Relaxed surfaces of GdLiBe2Hg16Se20 (P-4)

Miller indices refer to the conventional cell with roughly a = 9.5 Å, c = 12.0 Å. A slab's termination, or an adsorbate's site, needn't be the most stable one. Unless it was free, the lattice is the bulk crystal's, which may come from another functional.

A (101) slab (4 Be, 2 Gd, 32 Hg, 2 Li and 40 Se atoms, net moment 14 μB), relaxed in r2SCAN with the first 34 atoms held:
80
Lattice="9.5903 0 0 0 15.4604 0 0 0 29.9531" pbc="T T F"
Be 4.795 4.156 11.929
Hg 3.819 0.029 12.164
Se 1.88 13.696 12.255
Se 0.959 9.479 12.635
Hg 2.968 11.363 12.749
Se 0 5.415 12.925
Hg 2.085 7.069 13.142
Se 8.723 1.082 13.214
Hg 0.968 2.952 13.306
Se 7.71 12.621 13.615
Li 0 14.267 13.812
Se 5.653 4.138 14.029
Se 6.454 8.439 14.223
Hg 8.494 10.209 14.294
Hg 7.506 6.007 14.484
Hg 6.695 1.749 14.741
Se 4.795 15.364 14.679
Se 3.958 10.97 15.212
Hg 5.771 12.945 15.381
Se 3.136 7.375 15.568
Be 4.795 8.918 15.695
Se 2.046 2.92 15.842
Hg 3.94 4.854 15.937
Se 0.867 14.21 16.164
Hg 2.895 0.389 16.461
Se 0 10.196 16.706
Hg 2.051 11.948 16.847
Se 8.631 6.069 16.947
Se 7.544 1.73 17.347
Hg 1.097 7.852 17.274
Gd 0 3.562 17.573
Se 5.632 8.921 17.803
Se 6.447 13.159 17.982
Hg 8.622 14.73 17.962
Se 3.818 1.228 7.59
Se 3.006 13.35 7.929
Se 2.034 8.954 8.274
Se 1.034 4.754 8.474
Be 4.279 14.882 8.721
Se 9.499 0.632 8.836
Hg 5.327 2.64 8.886
Hg 3.426 11.097 9.007
Se 8.615 12.031 9.16
Hg 1.801 2.355 9.318
Hg 2.539 6.664 9.395
Se 7.537 7.698 9.582
Hg 0.978 13.822 9.727
Gd 9.537 9.594 10.005
Hg 8.942 5.586 10.278
Se 5.692 14.847 10.382
Hg 7.855 1.191 10.727
Se 6.628 3.762 10.651
Se 4.904 10.614 11.099
Hg 6.893 12.458 11.071
Se 4.038 6.245 11.517
Hg 5.962 8.18 11.582
Se 3.123 2.619 11.739
Se 4.983 4.648 18.437
Hg 7.593 10.712 18.481
Hg 6.808 6.764 18.83
Se 3.919 0.32 18.901
Se 3.359 11.951 19.219
Hg 5.74 2.225 19.341
Be 4.751 13.746 19.45
Hg 2.815 5.405 19.54
Se 1.882 7.781 19.823
Hg 1.71 1.23 20.014
Hg 4.217 9.158 20.036
Se 0.891 3.647 20.247
Hg 1.102 11.626 20.268
Se 0.284 14.559 20.444
Li 9.314 8.279 21.039
Se 8.515 10.684 20.979
Hg 7.595 15.147 21.287
Se 7.363 6.772 21.363
Hg 7.523 4.324 21.501
Se 5.26 14.071 21.612
Se 6.499 2.087 21.862
Hg 5.474 11.647 22.08
Se 5.063 9.281 22.443

A (101) slab (4 Be, 2 Gd, 32 Hg, 2 Li and 40 Se atoms, net moment 14 μB), relaxed in r2SCAN with the first 35 atoms held:
80
Lattice="9.5903 0 0 0 15.4604 0 0 0 30.2289" pbc="T T F"
Se 3.937 6.196 11.96
Hg 5.651 8.217 12.218
Se 3.143 2.609 12.305
Be 4.795 4.156 12.462
Hg 3.819 0.029 12.697
Se 1.88 13.696 12.788
Se 0.959 9.479 13.167
Hg 2.968 11.363 13.282
Se 0 5.415 13.458
Se 8.723 1.082 13.747
Hg 2.085 7.069 13.675
Hg 0.968 2.952 13.839
Se 7.71 12.621 14.148
Li 0 14.267 14.345
Se 5.653 4.138 14.562
Se 6.454 8.439 14.756
Hg 8.494 10.209 14.826
Hg 7.506 6.007 15.017
Se 4.795 15.364 15.212
Hg 6.695 1.749 15.274
Se 3.958 10.97 15.745
Hg 5.771 12.945 15.914
Se 3.136 7.375 16.101
Be 4.795 8.918 16.228
Se 2.046 2.92 16.375
Hg 3.94 4.854 16.47
Se 0.867 14.21 16.696
Hg 2.895 0.389 16.994
Se 0 10.196 17.239
Hg 2.051 11.948 17.38
Se 8.631 6.069 17.479
Hg 1.097 7.852 17.807
Se 7.544 1.73 17.88
Gd 0 3.562 18.106
Se 5.632 8.921 18.336
Se 4.685 5.661 7.563
Se 3.873 1.283 8.167
Se 3.094 13.457 8.474
Se 2.181 8.972 8.72
Hg 5.116 3.384 8.848
Hg 6.341 6.816 8.912
Se 0.895 4.652 8.985
Be 4.381 14.981 9.306
Se 9.507 0.664 9.399
Hg 2.715 6.462 9.45
Hg 3.486 11.157 9.442
Se 8.679 12.047 9.627
Hg 1.933 2.286 9.816
Hg 1.027 13.896 10.242
Gd 0.192 9.699 10.474
Se 7.846 7.673 10.661
Hg 8.876 4.918 10.935
Se 5.727 14.799 10.98
Se 6.507 3.617 11.09
Hg 7.756 1.138 11.232
Se 4.93 10.667 11.595
Hg 7.041 12.42 11.598
Se 6.46 13.08 18.49
Hg 8.656 14.609 18.599
Se 4.946 4.669 18.929
Hg 7.641 10.723 19.102
Se 4.219 0.36 19.4
Hg 6.677 6.707 19.393
Hg 3.577 9.637 19.724
Se 3.065 12.171 19.896
Hg 6.27 2.504 20.013
Hg 2.829 5.469 20.089
Be 4.973 13.759 20.059
Se 1.842 7.811 20.443
Hg 2.03 0.115 20.52
Se 1.159 3.419 20.684
Hg 0.662 12.188 20.986
Se 9.383 14.811 21.186
Hg 8.759 4.708 21.533
Li 9.168 8.308 21.494
Se 8.385 10.621 21.585
Se 7.316 6.683 21.919
Se 5.526 13.498 22.114
Hg 6.245 0.339 22.437
Se 6.578 2.805 22.51

A (210) slab (6 Be, 3 Gd, 48 Hg, 3 Li and 60 Se atoms, net moment 21 μB), relaxed in r2SCAN with the first 40 atoms held:
120
Lattice="12.1264 0 0 0 21.4446 0 0 0 26.5263" pbc="T T F"
Se 4.346 10.713 11.979
Se 10.379 10.697 11.995
Hg 0.001 8.681 12.105
Hg 6 12.822 12.146
Hg 6.127 8.704 12.227
Hg 12.125 12.7 12.169
Se 4.65 19.225 12.206
Se 10.549 19.415 12.214
Hg 6.127 4.163 12.316
Se 4.665 6.433 12.272
Se 10.697 6.433 12.272
Se 10.549 14.896 12.329
Se 4.65 15.086 12.337
Gd 0 17.156 12.272
Li 6.063 17.156 12.272
Hg 6 0.044 12.398
Hg 12.125 0.167 12.375
Hg 0.001 4.186 12.439
Se 10.379 2.17 12.549
Se 4.346 2.154 12.565
Hg 9.001 6.385 14.339
Se 1.578 8.52 14.301
Hg 8.947 10.677 14.285
Se 7.477 17.221 14.341
Se 1.747 0.277 14.391
Se 7.781 0.293 14.407
Be 3.036 2.144 14.416
Be 9.09 2.144 14.416
Se 1.747 4.012 14.442
Se 7.781 3.996 14.426
Hg 3.126 10.8 14.368
Se 1.43 12.867 14.416
Se 7.462 12.867 14.416
Hg 3.179 19.431 14.371
Hg 3.179 6.302 14.462
Se 7.477 8.512 14.491
Hg 3.126 14.934 14.465
Hg 8.947 15.057 14.547
Se 1.578 17.213 14.531
Hg 9.001 19.349 14.494
Se 4.48 6.486 7.611
Se 4.229 2.346 7.741
Se 10.598 14.835 7.705
Se 4.415 19.264 7.684
Se 10.416 19.333 7.667
Se 4.558 14.962 7.754
Se 10.83 6.346 7.876
Se 10.774 2.216 8.011
Gd 0.433 4.241 7.958
Li 5.699 4.365 8.186
Se 4.16 10.717 8.184
Se 10.242 10.679 8.175
Hg 5.433 0.122 8.349
Hg 11.591 17.133 8.352
Hg 5.677 8.605 8.537
Hg 5.736 17.186 8.533
Hg 11.811 8.675 8.626
Hg 11.811 12.72 8.646
Hg 5.691 12.773 8.597
Hg 11.823 21.224 8.607
Hg 3.434 6.52 9.948
Hg 9.124 14.909 9.893
Hg 8.879 19.365 9.882
Se 7.452 4.355 10.006
Se 1.568 17.088 9.989
Hg 3.153 19.36 10.011
Se 7.471 0.151 10.083
Hg 3.349 2.347 10.144
Hg 9.134 2.335 10.124
Hg 9.165 6.355 10.057
Se 1.808 8.801 10.148
Se 7.811 8.767 10.099
Be 3.034 10.703 10.089
Be 9.092 10.66 10.076
Se 7.805 12.56 10.144
Hg 3.311 14.911 10.066
Se 1.781 12.614 10.175
Se 1.617 0.106 10.251
Se 7.629 17.07 10.284
Se 1.617 4.465 10.352
Se 4.419 2.13 16.207
Se 10.503 2.073 16.193
Se 4.706 10.643 16.48
Se 10.596 10.852 16.49
Hg 0.199 0.04 16.579
Hg 6.201 0.101 16.614
Hg 0.092 4.114 16.601
Hg 6.107 4.235 16.592
Se 10.568 6.291 16.612
Se 4.746 6.527 16.569
Gd 0.006 8.568 16.593
Se 4.67 19.322 16.582
Se 10.695 19.339 16.576
Se 10.475 15.054 16.735
Hg 6.202 17.112 16.677
Li 6.197 8.618 16.763
Hg 6.06 12.881 16.785
Hg 0.079 12.996 16.762
Se 4.419 15.038 16.772
Hg 0.032 17.165 16.854
Hg 2.63 2.083 18.1
Hg 8.719 2.124 18.07
Hg 2.703 6.329 18.136
Hg 2.715 10.965 18.122
Be 2.707 15.028 18.078
Be 8.779 15.037 18.065
Hg 2.628 19.153 18.24
Hg 8.466 6.511 18.313
Hg 8.556 10.871 18.276
Hg 8.631 19.165 18.273
Se 1.688 13.249 18.836
Se 7.734 13.286 18.804
Se 7.737 16.787 18.824
Se 1.385 4.243 18.917
Se 7.422 4.201 18.911
Se 1.577 8.671 18.859
Se 1.695 16.79 18.862
Se 1.422 21.364 18.926
Se 7.494 21.405 18.919
Se 7.428 8.72 19.003

A (100) slab (4 Be, 2 Gd, 32 Hg, 2 Li and 40 Se atoms, net moment 14 μB), relaxed in r2SCAN with the first 48 atoms held:
80
Lattice="9.5903 0 0 0 12.1264 0 0 0 35.4438" pbc="T T F"
Se 0.867 7.477 12.538
Se 0.959 1.578 12.704
Hg 5.771 6 12.709
Hg 5.651 12.125 12.743
Hg 8.494 3.179 13.553
Hg 8.622 9.001 13.626
Se 3.958 4.346 13.801
Se 3.937 10.379 13.794
Hg 2.051 6.127 14.477
Hg 2.085 0.001 14.598
Se 6.454 1.747 14.595
Se 6.447 7.781 14.616
Be 4.795 3.036 15.453
Se 0 4.665 15.453
Be 4.795 9.09 15.453
Se 0 10.697 15.453
Hg 7.506 0.001 16.309
Se 3.136 1.747 16.311
Se 3.143 7.781 16.29
Hg 7.539 6.127 16.429
Se 5.632 4.346 17.105
Se 5.653 10.379 17.112
Hg 0.968 9.001 17.28
Hg 1.097 3.179 17.353
Se 8.631 1.578 18.202
Hg 3.819 6 18.197
Hg 3.94 12.125 18.164
Se 8.723 7.477 18.368
Hg 6.695 8.947 19.152
Hg 6.622 3.126 19.28
Se 2.046 10.549 19.289
Se 1.88 4.65 19.381
Gd 0 0 20.248
Se 4.795 1.43 20.248
Li 0 6.063 20.248
Se 4.795 7.462 20.248
Se 7.71 4.65 21.115
Hg 2.968 3.126 21.216
Se 7.544 10.549 21.207
Hg 2.895 8.947 21.345
Se 0.867 7.477 22.128
Se 0.959 1.578 22.295
Hg 5.771 6 22.299
Hg 5.651 12.125 22.333
Hg 8.494 3.179 23.143
Hg 8.622 9.001 23.216
Se 3.958 4.346 23.392
Se 3.937 10.379 23.385
Hg 5.586 4.714 8.269
Se 8.642 7.199 8.487
Se 8.419 1.344 8.711
Hg 0.577 3.038 9.118
Hg 0.668 8.941 9.056
Se 2.258 4.718 9.665
Se 2.257 10.693 9.742
Hg 6.824 8.134 10.01
Hg 6.557 2.736 10.338
Li 0.208 5.99 10.546
Se 4.594 1.155 10.579
Se 4.555 7.18 10.592
Gd 0.004 11.999 10.768
Se 7.779 4.668 11.519
Se 7.486 10.391 11.539
Hg 3.106 3.109 11.596
Hg 3.011 8.914 11.802
Se 6.507 7.794 24.081
Hg 1.82 12.014 24.169
Se 6.49 1.667 24.284
Hg 1.677 6.147 24.318
Be 4.516 2.626 24.554
Be 4.861 8.958 24.934
Se 9.331 4.529 25.307
Se 0.105 10.411 25.286
Hg 7.444 11.578 25.457
Hg 7.062 5.626 25.738
Se 2.951 1.88 25.841
Se 3.435 7.442 25.907
Hg 4.211 12.013 26.531
Se 5.674 10.055 26.763
Se 4.806 5.801 26.924

A (001) slab (4 Be, 2 Gd, 32 Hg, 2 Li and 40 Se atoms, net moment 14 μB), relaxed in r2SCAN with the first 30 atoms held:
80
Lattice="13.5628 0 0 0 13.5628 0 0 0 27.6496" pbc="T T F"
Se 11.62 0.716 12.131
Se 3.391 3.391 12.116
Se 8.724 6.065 12.131
Se 4.839 7.498 12.131
Se 10.172 10.172 12.116
Se 1.942 12.846 12.131
Se 7.358 1.76 12.435
Se 12.986 5.022 12.435
Se 0.576 8.541 12.435
Se 6.205 11.803 12.435
Hg 2.823 1.272 13.601
Hg 3.959 5.51 13.601
Hg 9.604 8.053 13.601
Hg 10.74 12.291 13.601
Be 6.781 0 13.745
Hg 12.149 2.783 13.655
Hg 8.196 3.998 13.655
Be 0 6.781 13.745
Hg 5.367 9.564 13.655
Hg 1.414 10.78 13.655
Se 5.002 0.566 15.033
Se 1.779 6.215 15.033
Se 11.783 7.348 15.033
Se 8.561 12.996 15.033
Se 0.769 2.125 15.203
Se 6.012 4.656 15.203
Se 7.55 8.907 15.203
Se 12.794 11.438 15.203
Se 10.172 3.391 15.351
Se 3.391 10.172 15.351
Hg 4.118 5.483 8.92
Hg 9.444 8.079 8.92
Se 4.858 0.649 9.04
Hg 12.171 2.629 8.957
Se 1.774 6.247 9.016
Se 11.789 7.316 9.016
Hg 1.392 10.934 8.957
Se 8.705 12.914 9.04
Be 6.781 0 9.072
Se 0.933 1.923 9.106
Se 6.432 4.708 9.077
Se 7.131 8.855 9.077
Se 12.629 11.64 9.106
Se 9.874 3.471 9.18
Se 3.689 10.091 9.18
Li 0 0 10.587
Hg 5.576 2.765 10.603
Hg 1.246 4.098 10.56
Li 6.781 6.781 10.599
Hg 12.316 9.465 10.56
Hg 7.987 10.798 10.603
Hg 9.41 1.315 10.731
Hg 10.919 5.438 10.728
Hg 2.644 8.125 10.728
Hg 4.152 12.248 10.731
Hg 9.252 1.333 16.731
Hg 5.465 2.539 16.748
Hg 11.136 5.426 16.736
Hg 2.427 8.136 16.736
Hg 8.098 11.023 16.748
Hg 4.31 12.229 16.731
Gd 0 0 16.759
Hg 1.443 4.235 16.757
Gd 6.781 6.781 16.758
Hg 12.12 9.327 16.757
Se 11.511 0.944 18.433
Se 3.561 3.7 18.361
Se 9.009 6.322 18.415
Se 4.554 7.241 18.415
Se 10.002 9.863 18.361
Se 2.052 12.619 18.433
Be 0 6.781 18.512
Hg 2.757 1.402 18.553
Se 7.331 1.715 18.573
Hg 8.166 4.023 18.605
Se 13.007 4.829 18.554
Se 0.556 8.734 18.554
Hg 5.397 9.54 18.605
Se 6.232 11.848 18.573
Hg 10.806 12.16 18.553
